Relaxed point defects in NdSb3Se6 (P21/m)

Each is one defect in a periodic cell, named by the atoms that it adds and removes. Nearby atoms may have rearranged, and its site needn't be the most stable one. Unless it was free, the lattice is the bulk crystal's, which may come from another functional.

One interstitial Nd atom (Nd7Sb18Se36, charge +2, atomic moments summing to 0.5 μB), loosely relaxed in HSE06:
61
Lattice="12.0259 0 0.2899 0 12.045 0 -3.0856 0 11.6801" pbc="T T T"
Nd 2.223 5.008 0.271
Nd 2.064 0.947 0.376
Nd 2.096 9.071 0.391
Se 4.425 2.941 0.546
Se 4.439 7.044 0.637
Se 4.441 11.044 0.727
Se 11.154 1.014 1.507
Se 11.326 5.011 1.493
Se 11.142 9.018 1.507
Sb 6.65 1.069 1.901
Sb 6.638 5.004 1.883
Sb 6.645 8.958 1.916
Se 8.328 3.053 2.487
Se 8.312 6.962 2.482
Se 8.285 11.039 2.478
Se 1.939 3.018 2.592
Se 1.921 7.045 2.611
Se 1.857 11.041 2.67
Sb -0.549 3.264 3.223
Sb -0.516 7.01 3.439
Nd 11.078 11.034 3.644
Sb 2.727 0.994 4.88
Sb 2.657 9.032 4.905
Se 5.931 1.013 5.039
Sb 2.794 5.025 4.998
Se 5.906 9.005 5.031
Se 5.974 5.014 5.064
Se 0.078 5.041 5.197
Se 0.046 1.045 5.326
Se 0.007 8.99 5.321
Se 8.835 11.02 6.526
Se 8.813 2.992 6.55
Se 8.814 7.005 6.571
Se 2.953 3.007 6.676
Se 2.939 7.021 6.699
Sb 6.173 11.027 6.747
Se 2.954 11.053 6.681
Sb 6.144 2.997 6.804
Sb 6.137 7.019 6.791
Sb 0.061 11.298 7.246
Sb 9.388 0.972 8.391
Sb 9.403 4.959 8.369
Sb 9.422 8.933 8.428
Se 6.902 0.961 9.156
Se 0.631 5.03 9.244
Se 6.964 5.001 9.193
Se 6.956 9.026 9.182
Se 0.692 0.931 9.334
Se 0.658 9.064 9.38
Sb 2.357 3.117 9.852
Sb 2.275 7.012 9.886
Sb 2.422 10.994 10.088
Se -2.325 2.984 10.295
Se -2.366 7.029 10.326
Se -2.356 11.039 10.305
Se 4.445 4.994 11.119
Se 4.471 1.004 11.155
Se 4.468 9.025 11.163
Nd 6.768 2.974 11.416
Nd 6.729 7.03 11.429
Nd 6.758 11.036 11.428

One interstitial Nd atom (Nd7Sb18Se36, charge +1), relaxed in HSE06:
61
Lattice="12.0259 0 0.2899 0 12.045 0 -3.0856 0 11.6801" pbc="T T T"
Nd 2.184 5.009 0.289
Nd 2.059 0.965 0.363
Nd 2.106 9.067 0.379
Se 4.431 2.956 0.565
Se 4.432 7.028 0.681
Se 4.44 11.044 0.688
Se 11.149 1.011 1.484
Se 11.282 5 1.467
Se 11.145 9.047 1.495
Sb 6.593 1.053 1.942
Sb 6.64 4.999 1.899
Sb 6.653 8.965 1.931
Se 8.311 3.031 2.474
Se 8.313 6.966 2.487
Se 8.287 11.041 2.481
Se 1.909 3.026 2.577
Se 1.904 7.049 2.59
Se 1.887 11.045 2.641
Sb -0.578 3.316 3.21
Sb -0.503 7.071 3.508
Nd 11.125 11.046 3.605
Sb 2.804 0.976 4.871
Sb 2.697 9.048 4.917
Sb 2.822 5.018 4.994
Se 5.974 5.013 5.044
Se 5.917 9 5.031
Se 5.987 1.015 5.091
Se 0.09 5.055 5.202
Se 0.122 1.083 5.274
Se 0.027 9.01 5.305
Se 8.869 3.002 6.521
Se 8.794 10.972 6.523
Se 8.834 6.978 6.561
Se 3.038 11.064 6.64
Se 2.987 3.002 6.674
Se 2.945 7.023 6.7
Sb 6.23 2.981 6.838
Sb 6.156 7.013 6.751
Sb 6.108 11.046 6.823
Sb -0.086 11.52 7.285
Sb 9.384 0.796 8.354
Sb 9.429 4.869 8.382
Sb 9.412 8.869 8.407
Se 6.695 0.93 9.114
Se 6.987 4.991 9.205
Se 6.958 9 9.191
Se 0.634 5.028 9.27
Se 0.72 0.96 9.386
Se 0.636 9.041 9.384
Sb 2.397 3.147 9.882
Sb 2.244 7.033 9.921
Sb 2.413 10.98 10.04
Se -2.318 2.991 10.291
Se -2.358 7.034 10.334
Se -2.376 11.052 10.28
Se 4.452 4.996 11.124
Se 4.425 0.999 11.213
Se 4.466 9.009 11.168
Nd 6.759 2.945 11.381
Nd 6.742 7.032 11.441
Nd 6.717 11.049 11.402

One Nd vacancy (Nd5Sb18Se36, charge -3), relaxed in r2SCAN+rVV10:
59
Lattice="12.0259 0 0.2899 0 12.045 0 -3.0856 0 11.6801" pbc="T T T"
Nd 2.191 4.925 0.426
Nd 2.178 9.14 0.426
Se 4.394 7.025 0.729
Se 4.569 3.05 0.808
Se 4.57 10.995 0.816
Se 11.254 1.014 1.605
Se 11.3 4.97 1.579
Se 11.288 9.07 1.587
Sb 6.617 5.018 1.949
Sb 6.613 9.048 1.947
Sb 6.599 1.009 1.97
Se 8.289 3.026 2.591
Se 8.363 7.027 2.589
Se 8.286 11.028 2.593
Se 1.92 7.024 2.682
Se 1.962 3.027 2.822
Se 1.965 11.014 2.829
Sb -0.55 2.949 3.436
Sb -0.533 11.01 3.494
Sb -0.556 6.994 3.563
Sb 2.689 1 5.033
Se 5.983 1.017 5.094
Sb 2.663 4.994 5.064
Se 5.946 4.996 5.076
Sb 2.69 9.044 5.071
Se 5.929 9.085 5.069
Se 0.034 0.988 5.377
Se 0 5.042 5.409
Se 0.003 8.983 5.415
Se 8.859 7.058 6.541
Se 8.887 3.021 6.613
Se 8.887 11.055 6.6
Se 2.94 3.017 6.823
Sb 6.257 7.032 6.847
Se 2.934 11.025 6.825
Sb 6.218 3.028 6.859
Se 2.953 7.019 6.906
Sb 6.226 11.044 6.855
Sb 9.485 4.983 8.511
Sb 9.474 9.112 8.512
Sb 9.558 1.023 8.605
Se 6.968 5.058 9.214
Se 6.963 9.011 9.226
Se 0.719 1.009 9.285
Se 7.012 1.01 9.251
Se 0.604 4.998 9.351
Se 0.598 9.068 9.354
Sb 2.252 7.035 9.924
Sb 2.295 2.997 10.02
Sb 2.291 11.066 10.023
Se -2.361 3.053 10.278
Se -2.35 11.037 10.299
Se -2.295 7.035 10.412
Se 4.48 1.01 11.2
Se 4.535 5.054 11.205
Se 4.535 9.014 11.205
Nd 6.779 3 11.546
Nd 6.8 7.026 11.58
Nd 6.782 11.058 11.554

One Nd vacancy (Nd5Sb18Se36, charge -1), loosely relaxed in r2SCAN+rVV10:
59
Lattice="12.0259 0 0.2899 0 12.045 0 -3.0856 0 11.6801" pbc="T T T"
Nd 2.208 4.934 0.435
Nd 2.158 9.117 0.485
Se 4.576 3.043 0.796
Se 4.42 7.013 0.792
Se 4.572 10.972 0.845
Se 11.409 0.836 1.287
Se 11.307 4.945 1.572
Se 11.261 9.037 1.639
Sb 6.682 4.945 1.895
Sb 6.623 9.045 1.894
Sb 6.588 0.994 1.962
Se 8.391 2.938 2.549
Se 8.371 6.994 2.553
Se 8.296 11.031 2.56
Se 1.912 7.019 2.684
Se 2.047 2.987 2.824
Se 1.995 10.993 2.889
Sb -0.62 6.992 3.375
Sb -0.471 10.967 3.649
Sb -0.378 3.011 3.666
Sb 2.773 4.975 5.038
Se 5.869 9.055 5.025
Sb 2.793 0.975 5.067
Se 5.995 1.033 5.09
Se 6.038 5.036 5.095
Sb 2.709 9.031 5.063
Se 0.067 4.979 5.407
Se -0.015 8.961 5.414
Se 0.125 0.989 5.486
Se 8.807 7.123 6.466
Se 8.826 11.06 6.495
Se 8.945 2.962 6.667
Se 3.041 3.023 6.827
Sb 6.088 7.053 6.837
Se 2.965 10.991 6.849
Sb 6.153 11.033 6.818
Sb 6.219 3.024 6.882
Se 2.957 6.973 6.894
Sb 9.399 9.021 8.163
Sb 9.457 1.071 8.623
Sb 9.509 5.016 8.584
Se 6.913 0.995 9.211
Se 6.963 5.077 9.183
Se 7.024 9.055 9.229
Se 0.676 1.011 9.272
Se 0.58 5.002 9.352
Se 0.487 9.129 9.403
Sb 2.267 2.985 10.003
Sb 2.174 7.067 9.981
Sb 2.237 11.074 10.024
Se -2.385 3.094 10.23
Se -2.279 7.033 10.42
Se -2.398 11.681 11.026
Se 4.507 5.068 11.139
Se 4.49 8.94 11.135
Se 4.439 1.016 11.189
Nd 6.727 3.029 11.472
Nd 6.632 11.003 11.507
Nd 6.818 7.012 11.554

One Nd vacancy (Nd5Sb18Se36, charge +1), relaxed in r2SCAN+rVV10:
59
Lattice="12.0259 0 0.2899 0 12.045 0 -3.0856 0 11.6801" pbc="T T T"
Nd 2.256 5.059 0.436
Nd 2.163 9.141 0.438
Se 2.369 1.927 0.472
Se 4.542 3.068 0.837
Se 4.466 7.053 0.802
Se 4.613 10.967 0.945
Se 11.508 1.077 1.366
Se 11.374 4.884 1.409
Se 11.288 9.041 1.577
Sb 6.619 9.084 1.91
Sb 6.706 0.959 2.044
Sb 6.801 5.078 2.027
Se 8.408 3.001 2.626
Se 8.428 7.003 2.602
Se 8.362 11.021 2.626
Se 1.974 7.017 2.74
Se 2.071 3.096 2.776
Se 2.008 10.991 2.885
Sb -0.548 2.876 3.249
Sb -0.517 6.944 3.531
Sb -0.491 10.965 3.538
Sb 2.656 9.071 5.038
Sb 2.674 0.955 5.102
Se 5.863 0.958 5.124
Se 5.811 5.009 5.094
Se 5.981 9.034 5.143
Sb 2.657 5.027 5.213
Se -0.012 0.996 5.336
Se -0.053 4.95 5.33
Se -0.024 8.953 5.396
Se 8.728 2.982 6.381
Se 8.803 6.935 6.48
Se 8.811 11.074 6.574
Se 2.888 2.972 6.924
Sb 6.059 3.005 6.877
Se 2.909 7.003 6.921
Sb 6.126 7.001 6.889
Se 2.854 11.02 6.881
Sb 6.078 11.018 6.911
Sb 9.432 5.003 8.091
Sb 9.413 0.974 8.217
Sb 9.551 9.087 8.684
Se 7.021 1.055 9.243
Se 7.079 4.934 9.235
Se 7 8.992 9.232
Se 0.549 4.969 9.386
Se 0.628 9.066 9.401
Se 0.447 1.1 9.657
Sb 2.261 3.016 9.929
Sb 2.257 7.013 10.007
Sb 2.23 11.087 10.145
Se -2.295 11.041 10.24
Se -2.253 7.049 10.362
Se 4.491 0.959 11.24
Se 4.496 5.048 11.19
Se 4.499 9.017 11.171
Nd 6.654 2.979 11.542
Nd 6.835 7.012 11.532
Nd 6.818 11.018 11.52

One Nd vacancy (Nd5Sb18Se36, atomic moments summing to 0.7 μB), relaxed in r2SCAN+rVV10:
59
Lattice="12.0259 0 0.2899 0 12.045 0 -3.0856 0 11.6801" pbc="T T T"
Se 2.021 1.927 0.306
Nd 2.189 9.132 0.445
Nd 2.234 4.997 0.457
Se 4.394 2.904 0.724
Se 4.457 7.031 0.807
Se 4.63 10.972 0.862
Se 11.496 1.123 1.402
Se 11.362 4.907 1.479
Se 11.3 9.051 1.586
Sb 6.593 9.094 1.894
Sb 6.673 0.965 2.011
Sb 6.755 5.032 1.999
Se 8.389 2.982 2.627
Se 8.375 6.968 2.616
Se 8.344 11.039 2.623
Se 1.952 7.022 2.734
Se 2.041 11.019 2.853
Se 2.099 3.191 2.974
Sb -0.486 2.976 3.405
Sb -0.541 7.009 3.519
Sb -0.438 11.009 3.539
Sb 2.715 0.986 5.074
Se 5.9 0.963 5.12
Se 5.794 5.007 5.09
Sb 2.701 9.051 5.074
Sb 2.623 5.018 5.166
Se 6.017 9.035 5.165
Se 0.037 0.995 5.379
Se -0.087 5.038 5.402
Se -0.001 9.002 5.397
Se 8.74 2.98 6.416
Se 8.787 6.927 6.494
Se 8.847 11.082 6.601
Se 2.909 2.994 6.883
Sb 6.06 3.012 6.87
Sb 6.08 7 6.914
Se 2.932 11.017 6.86
Sb 6.092 11.027 6.923
Se 2.955 7.098 6.977
Sb 9.427 5.006 8.112
Sb 9.434 0.952 8.294
Sb 9.54 9.06 8.681
Se 6.988 8.979 9.243
Se 0.634 0.974 9.315
Se 7.028 1.061 9.276
Se 7.075 4.931 9.259
Se 0.55 4.956 9.372
Se 0.617 9.047 9.392
Sb 2.251 2.963 9.93
Sb 2.244 6.995 9.984
Sb 2.286 11.059 10.041
Se -2.3 11.017 10.236
Se -2.261 7.044 10.383
Se 4.499 0.967 11.227
Se 4.504 5.033 11.19
Se 4.547 8.989 11.202
Nd 6.822 11.022 11.533
Nd 6.667 2.993 11.571
Nd 6.828 6.997 11.564

One Nd vacancy (Nd5Sb18Se36, charge +1), relaxed in HSE06:
59
Lattice="12.0259 0 0.2899 0 12.045 0 -3.0856 0 11.6801" pbc="T T T"
Nd 2.268 5.087 0.42
Se 2.406 1.998 0.52
Nd 2.158 9.135 0.46
Se 4.529 3.105 0.799
Se 4.458 7.063 0.787
Se 4.644 10.955 0.922
Se 11.474 1.09 1.337
Se 11.391 4.867 1.355
Se 11.285 9.055 1.554
Sb 6.63 9.102 1.89
Sb 6.726 0.953 2.022
Sb 6.852 5.102 2.033
Se 8.403 3.002 2.614
Se 8.453 7.012 2.593
Se 8.353 11.028 2.602
Se 2.045 3.108 2.691
Se 1.984 7.015 2.691
Se 1.993 10.983 2.851
Sb -0.575 2.835 3.095
Sb -0.458 6.912 3.514
Sb -0.471 10.914 3.506
Sb 2.673 9.066 5.028
Sb 2.627 0.94 5.095
Se -0.012 0.989 5.23
Se 5.877 0.96 5.166
Sb 2.635 5.047 5.217
Se 5.84 4.991 5.154
Se 6.065 9.032 5.2
Se -0.016 4.961 5.267
Se 0.026 8.934 5.331
Se 8.684 2.967 6.468
Se 8.805 6.882 6.535
Se 8.818 11.11 6.649
Se 2.829 11.012 6.824
Se 2.839 2.98 6.878
Sb 6.035 2.987 6.874
Se 2.89 7.015 6.876
Sb 6.186 6.987 6.902
Sb 6.156 11.021 6.923
Sb 9.353 4.967 8.144
Sb 9.36 0.993 8.278
Sb 9.565 9.081 8.84
Se 7.006 1.044 9.312
Se 7.037 4.945 9.286
Se 7.017 8.993 9.285
Se 0.54 4.983 9.382
Se 0.62 9.08 9.433
Se 0.508 1.068 9.608
Sb 2.22 3.013 9.889
Sb 2.218 7.023 10.024
Sb 2.235 11.092 10.136
Se -2.303 11.039 10.293
Se -2.273 7.072 10.406
Se 4.477 0.962 11.246
Se 4.491 5.058 11.217
Se 4.514 9.006 11.192
Nd 6.622 2.99 11.542
Nd 6.794 11.006 11.532
Nd 6.822 7.013 11.556

One Nd vacancy (Nd5Sb18Se36, atomic moments summing to 0.7 μB), relaxed in HSE06:
59
Lattice="12.0259 0 0.2899 0 12.045 0 -3.0856 0 11.6801" pbc="T T T"
Se 1.996 1.983 0.341
Nd 2.222 5.008 0.452
Nd 2.19 9.126 0.459
Se 4.339 2.904 0.683
Se 4.443 7.031 0.776
Se 4.668 10.945 0.832
Se 11.472 1.159 1.388
Se 11.359 4.91 1.455
Se 11.301 9.063 1.565
Sb 6.609 9.111 1.877
Sb 6.69 0.968 1.988
Sb 6.79 5.044 1.996
Se 8.377 2.983 2.611
Se 8.391 6.965 2.597
Se 8.334 11.054 2.596
Se 1.96 7.026 2.683
Se 2.04 11.025 2.803
Se 2.073 3.196 2.92
Sb -0.476 2.973 3.329
Sb -0.491 7.01 3.484
Sb -0.402 11.001 3.486
Sb 2.691 0.983 5.062
Se 5.832 4.993 5.145
Sb 2.715 9.048 5.053
Se 5.923 0.969 5.173
Sb 2.613 5.024 5.153
Se 6.096 9.03 5.22
Se 0.055 0.996 5.293
Se -0.047 5.056 5.329
Se 0.049 9.009 5.316
Se 8.712 2.961 6.511
Se 8.783 6.885 6.549
Se 8.838 11.114 6.681
Se 2.874 3.003 6.833
Se 2.923 11.01 6.798
Sb 6.058 3.003 6.878
Sb 6.144 6.983 6.917
Se 2.917 7.088 6.891
Sb 6.148 11.027 6.939
Sb 9.347 4.982 8.171
Sb 9.395 0.949 8.368
Sb 9.54 9.062 8.823
Se 0.687 0.932 9.27
Se 7.02 1.053 9.342
Se 7.038 4.941 9.319
Se 6.998 8.983 9.296
Se 0.526 4.959 9.376
Se 0.614 9.045 9.41
Sb 2.198 2.95 9.925
Sb 2.197 6.976 9.998
Sb 2.302 11.037 10.031
Se -2.306 11.017 10.285
Se -2.274 7.067 10.417
Se 4.491 0.973 11.234
Se 4.505 5.036 11.215
Se 4.568 8.983 11.224
Nd 6.811 11.02 11.542
Nd 6.645 3 11.586
Nd 6.82 7.001 11.581

One Nd vacancy (Nd5Sb18Se36, charge -1), loosely relaxed in HSE06:
59
Lattice="12.0259 0 0.2899 0 12.045 0 -3.0856 0 11.6801" pbc="T T T"
Nd 2.216 4.956 0.444
Nd 2.165 9.099 0.486
Se 4.606 3.077 0.794
Se 4.422 7.018 0.778
Se 4.596 10.941 0.833
Se 11.37 0.809 1.263
Se 11.311 4.951 1.549
Se 11.282 9.025 1.61
Sb 6.626 0.996 1.934
Sb 6.726 4.96 1.885
Sb 6.66 9.043 1.883
Se 8.386 2.945 2.52
Se 8.377 7 2.525
Se 8.297 11.032 2.544
Se 1.913 7.018 2.644
Se 2.052 2.994 2.775
Se 1.996 10.976 2.844
Sb -0.59 6.989 3.294
Sb -0.337 3.02 3.615
Sb -0.431 10.939 3.608
Sb 2.784 0.976 5.04
Sb 2.752 4.973 5.031
Se 6.025 1.033 5.139
Sb 2.693 9.029 5.053
Se 5.893 9.054 5.087
Se 6.08 5.034 5.152
Se 0.09 4.975 5.331
Se 0.01 8.947 5.342
Se 0.155 0.989 5.4
Se 8.779 7.133 6.535
Se 8.799 11.054 6.575
Se 8.908 2.977 6.743
Se 3.009 3.014 6.771
Se 2.911 6.97 6.824
Sb 6.114 7.054 6.843
Se 2.93 10.997 6.789
Sb 6.167 11.039 6.833
Sb 6.233 3.021 6.897
Sb 9.347 9.024 8.205
Sb 9.435 1.121 8.678
Sb 9.487 5.015 8.672
Se 6.968 5.077 9.234
Se 0.689 1.01 9.282
Se 6.927 1.003 9.264
Se 7.015 9.051 9.283
Se 0.571 5.004 9.381
Se 0.482 9.118 9.428
Sb 2.245 2.988 10.023
Sb 2.134 7.065 10.001
Sb 2.208 11.065 10.04
Se -2.41 3.107 10.266
Se -2.281 7.015 10.438
Se -2.461 11.678 11.032
Se 4.445 1.015 11.189
Se 4.519 5.068 11.152
Se 4.502 8.942 11.153
Nd 6.712 3.036 11.474
Nd 6.62 11.003 11.517
Nd 6.82 7.008 11.554

One Nd vacancy (Nd5Sb18Se36, charge -3), relaxed in HSE06:
59
Lattice="12.0259 0 0.2899 0 12.045 0 -3.0856 0 11.6801" pbc="T T T"
Nd 2.185 4.942 0.423
Nd 2.174 9.126 0.421
Se 4.389 7.026 0.713
Se 4.59 3.085 0.794
Se 4.592 10.961 0.803
Se 11.205 1.013 1.588
Se 11.304 4.97 1.555
Se 11.294 9.073 1.557
Sb 6.634 1.01 1.939
Sb 6.659 5.025 1.933
Sb 6.655 9.045 1.933
Se 8.29 3.028 2.568
Se 1.917 7.025 2.636
Se 8.367 7.028 2.563
Se 8.29 11.031 2.572
Se 1.964 3.038 2.771
Se 1.966 11.005 2.774
Sb -0.515 2.947 3.37
Sb -0.496 11.004 3.428
Sb -0.517 6.99 3.517
Sb 2.681 1.001 5.005
Sb 2.652 5.001 5.046
Se 6.022 1.017 5.15
Se 5.976 4.995 5.135
Sb 2.676 9.04 5.057
Se 5.966 9.082 5.13
Se 0.063 0.985 5.282
Se 0.022 5.055 5.335
Se 0.029 8.979 5.336
Se 8.844 7.051 6.619
Se 8.865 3.022 6.702
Se 8.866 11.053 6.692
Se 2.903 3.016 6.761
Se 2.905 7.023 6.837
Se 2.9 11.029 6.767
Sb 6.237 3.029 6.876
Sb 6.277 7.033 6.862
Sb 6.24 11.042 6.873
Sb 9.451 4.976 8.574
Sb 9.44 9.116 8.571
Sb 9.535 1.024 8.687
Se 0.732 1.008 9.29
Se 7.02 1.009 9.311
Se 6.97 5.061 9.272
Se 6.965 9.009 9.281
Se 0.596 4.999 9.372
Se 0.59 9.066 9.372
Sb 2.209 7.034 9.95
Sb 2.271 3 10.033
Sb 2.266 11.06 10.037
Se -2.386 3.07 10.305
Se -2.382 11.018 10.32
Se -2.309 7.033 10.436
Se 4.487 1.011 11.205
Se 4.543 5.061 11.219
Se 4.542 9.009 11.22
Nd 6.768 3.01 11.553
Nd 6.802 7.027 11.586
Nd 6.769 11.047 11.56

Se in place of one Sb atom (Nd6Sb17Se37, charge -1), relaxed in r2SCAN+rVV10:
60
Lattice="12.0259 0 0.2899 0 12.045 0 -3.0856 0 11.6801" pbc="T T T"
Nd 2.15 1 0.413
Nd 2.147 4.987 0.448
Nd 2.117 9.021 0.391
Se 4.442 7.007 0.731
Se 4.437 2.989 0.793
Se 4.437 11.009 0.752
Se 11.234 1.005 1.576
Se 11.241 4.964 1.612
Se 11.204 8.969 1.597
Sb 6.63 0.987 2.01
Sb 6.641 4.987 1.98
Sb 6.659 9.007 1.981
Se 8.308 2.983 2.623
Se 8.317 6.994 2.603
Se 1.887 11.024 2.59
Se 8.31 11.02 2.62
Se 2.002 2.973 2.743
Se 1.932 7.012 2.686
Sb -0.45 3.029 3.542
Sb -0.527 6.996 3.542
Sb -0.54 11.052 3.465
Sb 2.761 9.095 4.931
Se 5.719 1.024 5.127
Se 6.074 5.054 5.084
Se 5.975 9.066 5.093
Sb 2.871 5.094 5.215
Se 0.078 9.026 5.311
Se 0.148 0.927 5.4
Se 0.142 4.993 5.428
Se 2.574 0.829 5.458
Se 8.983 2.993 6.549
Se 8.889 7.037 6.566
Se 8.853 11.069 6.552
Se 3.001 7.232 6.778
Se 2.851 10.993 6.822
Sb 6.199 11.102 6.843
Sb 6.101 3.072 6.89
Sb 6.214 7.052 6.866
Se 3.405 3.733 7.341
Sb 9.464 1.052 8.403
Sb 9.489 4.971 8.385
Sb 9.481 9.038 8.464
Se 6.973 0.999 9.231
Se 6.996 4.992 9.205
Se 6.989 9.018 9.235
Se 0.617 0.986 9.322
Se 0.62 9.012 9.322
Se 0.581 4.978 9.396
Sb 2.293 3 9.997
Sb 2.265 6.983 9.954
Sb 2.266 11.038 9.994
Se -2.33 3.007 10.335
Se -2.332 7.006 10.342
Se -2.338 11.024 10.349
Se 4.478 0.977 11.227
Se 4.477 4.992 11.199
Se 4.487 9.009 11.198
Nd 6.768 2.986 11.537
Nd 6.774 6.993 11.536
Nd 6.778 11.014 11.547

Se in place of one Sb atom (Nd6Sb17Se37, charge +1), loosely relaxed in r2SCAN+rVV10:
60
Lattice="12.0259 0 0.2899 0 12.045 0 -3.0856 0 11.6801" pbc="T T T"
Nd 2.149 1.008 0.362
Nd 2.171 5.01 0.41
Nd 2.166 9.047 0.412
Se 4.442 2.988 0.725
Se 4.454 7.022 0.737
Se 4.442 11.055 0.725
Se 11.269 1 1.63
Se 11.28 5.048 1.633
Se 11.272 8.995 1.63
Sb 6.754 0.999 1.958
Sb 6.632 5.011 1.981
Sb 6.632 9.035 1.983
Se 8.336 3.011 2.649
Se 8.283 7.021 2.647
Se 1.958 2.998 2.709
Se 1.948 7.024 2.724
Se 8.335 11.032 2.652
Se 1.955 11.058 2.711
Sb -0.512 3 3.545
Sb -0.536 7.016 3.546
Sb -0.512 11.032 3.554
Sb 2.757 0.997 5
Sb 2.787 5.045 5.044
Sb 2.784 9.003 5.047
Se 5.95 1.009 5.059
Se 6.105 4.978 5.16
Se 6.102 9.082 5.161
Se 0.102 0.997 5.399
Se 0.13 5.009 5.395
Se 0.126 9.031 5.403
Se 8.958 7.03 6.626
Se 8.859 2.835 6.697
Se 8.872 11.228 6.686
Se 3.007 3.007 6.804
Se 3.037 7.021 6.83
Se 3.01 11.034 6.807
Sb 6.035 2.996 6.871
Sb 6.32 7.028 6.949
Sb 6.056 11.06 6.875
Se 9.151 1.025 8.314
Sb 9.512 5.01 8.559
Sb 9.514 9.079 8.551
Se 6.983 5.012 9.246
Se 6.986 9.042 9.243
Se 0.553 1.004 9.277
Se 0.611 5.029 9.314
Se 0.606 9.027 9.315
Se 6.896 1.006 9.382
Sb 2.234 2.988 9.936
Sb 2.231 11.06 9.935
Sb 2.288 7.025 9.962
Se -2.348 3.026 10.349
Se -2.345 7.029 10.336
Se -2.339 11.031 10.353
Se 4.568 1.012 11.098
Se 4.475 5.01 11.223
Se 4.481 9.051 11.226
Nd 6.799 3.042 11.613
Nd 6.739 7.022 11.571
Nd 6.806 11.01 11.615

Se in place of one Sb atom (Nd6Sb17Se37, atomic moments summing to 0.6 μB), loosely relaxed in r2SCAN+rVV10:
60
Lattice="12.0259 0 0.2899 0 12.045 0 -3.0856 0 11.6801" pbc="T T T"
Nd 2.148 1.006 0.348
Nd 2.16 5.007 0.397
Nd 2.158 9.053 0.397
Se 4.446 2.992 0.729
Se 4.432 7.022 0.735
Se 4.444 11.051 0.728
Se 11.265 1.001 1.598
Se 11.266 5.028 1.608
Se 11.262 9.019 1.611
Sb 6.653 5.012 2.011
Sb 6.652 9.036 2.008
Sb 6.619 1.003 2.051
Se 8.313 7.023 2.646
Se 8.309 11.042 2.648
Se 1.955 3.003 2.691
Se 8.31 3.003 2.65
Se 1.945 7.027 2.707
Se 1.951 11.052 2.693
Sb -0.515 2.994 3.528
Sb -0.538 7.018 3.523
Sb -0.519 11.045 3.535
Sb 2.781 0.998 5.016
Sb 2.794 5.033 5.054
Sb 2.794 9.013 5.051
Se 5.945 1.011 5.173
Se 6.076 4.973 5.162
Se 6.071 9.085 5.158
Se 0.107 1 5.376
Se 0.118 5.004 5.374
Se 0.116 9.037 5.374
Se 8.954 7.031 6.617
Se 8.892 2.845 6.658
Se 8.903 11.222 6.655
Se 2.988 3.001 6.815
Se 3.007 7.022 6.829
Se 2.994 11.038 6.814
Sb 6.311 7.028 6.892
Sb 6.105 2.986 6.977
Sb 6.114 11.073 6.97
Se 9.337 1.018 8.189
Sb 9.529 4.989 8.549
Sb 9.53 9.083 8.547
Se 0.603 1.005 9.295
Se 6.692 1 9.309
Se 0.628 5.012 9.323
Se 7.007 5.015 9.255
Se 0.628 9.043 9.323
Se 7.01 9.036 9.254
Sb 2.282 2.981 9.956
Sb 2.286 7.026 9.975
Sb 2.282 11.071 9.956
Se -2.345 3.008 10.325
Se -2.33 7.029 10.33
Se -2.345 11.05 10.33
Se 4.484 5.025 11.234
Se 4.483 9.035 11.23
Se 4.479 1.008 11.26
Nd 6.768 3.007 11.568
Nd 6.756 7.024 11.566
Nd 6.766 11.04 11.569

Se in place of one Sb atom (Nd6Sb17Se37, charge +1), loosely relaxed in HSE06:
60
Lattice="12.0259 0 0.2899 0 12.045 0 -3.0856 0 11.6801" pbc="T T T"
Nd 2.19 1.011 0.414
Nd 2.188 5.013 0.396
Nd 2.189 9.05 0.402
Se 4.443 7.026 0.744
Se 4.462 3.009 0.751
Se 4.462 11.041 0.754
Se 11.318 0.999 1.586
Se 11.324 5.007 1.61
Se 11.322 9.045 1.61
Sb 6.734 1.011 1.984
Sb 6.724 5.027 1.977
Sb 6.721 9.032 1.978
Se 8.362 3.021 2.608
Se 8.356 7.029 2.61
Se 8.357 11.038 2.607
Se 1.974 3.016 2.7
Se 1.958 7.03 2.749
Se 1.97 11.046 2.711
Sb -0.507 3.068 3.378
Sb -0.518 10.985 3.369
Sb -0.519 7.027 3.528
Sb 2.695 5.024 4.998
Sb 2.679 9.035 4.992
Se 5.951 1.007 5.137
Se 5.97 5.016 5.159
Se 5.967 9.043 5.161
Se 0.085 1.004 5.327
Se 2.462 1.006 5.28
Se 0.066 5.014 5.313
Se 0.058 9.036 5.317
Se 8.873 3.016 6.657
Se 2.926 7.022 6.748
Se 8.837 7.029 6.663
Se 8.867 11.046 6.661
Se 2.874 2.852 6.759
Se 2.862 11.2 6.753
Sb 6.246 2.987 6.866
Sb 6.179 7.027 6.894
Sb 6.241 11.065 6.869
Sb 9.468 1.01 8.532
Sb 9.438 5.039 8.49
Sb 9.44 9.031 8.507
Se 7.015 1.005 9.302
Se 7.001 5.024 9.31
Se 6.999 9.025 9.313
Se 0.619 1.007 9.374
Se 0.614 5.017 9.355
Se 0.618 9.043 9.357
Sb 2.247 3.011 10.012
Sb 2.241 7.026 9.99
Sb 2.249 11.045 10.016
Se -2.319 3.009 10.393
Se -2.337 7.035 10.419
Se -2.322 11.047 10.391
Se 4.518 1.01 11.226
Se 4.517 5.029 11.227
Se 4.515 9.038 11.229
Nd 6.789 3.005 11.551
Nd 6.77 7.022 11.567
Nd 6.785 11.044 11.552
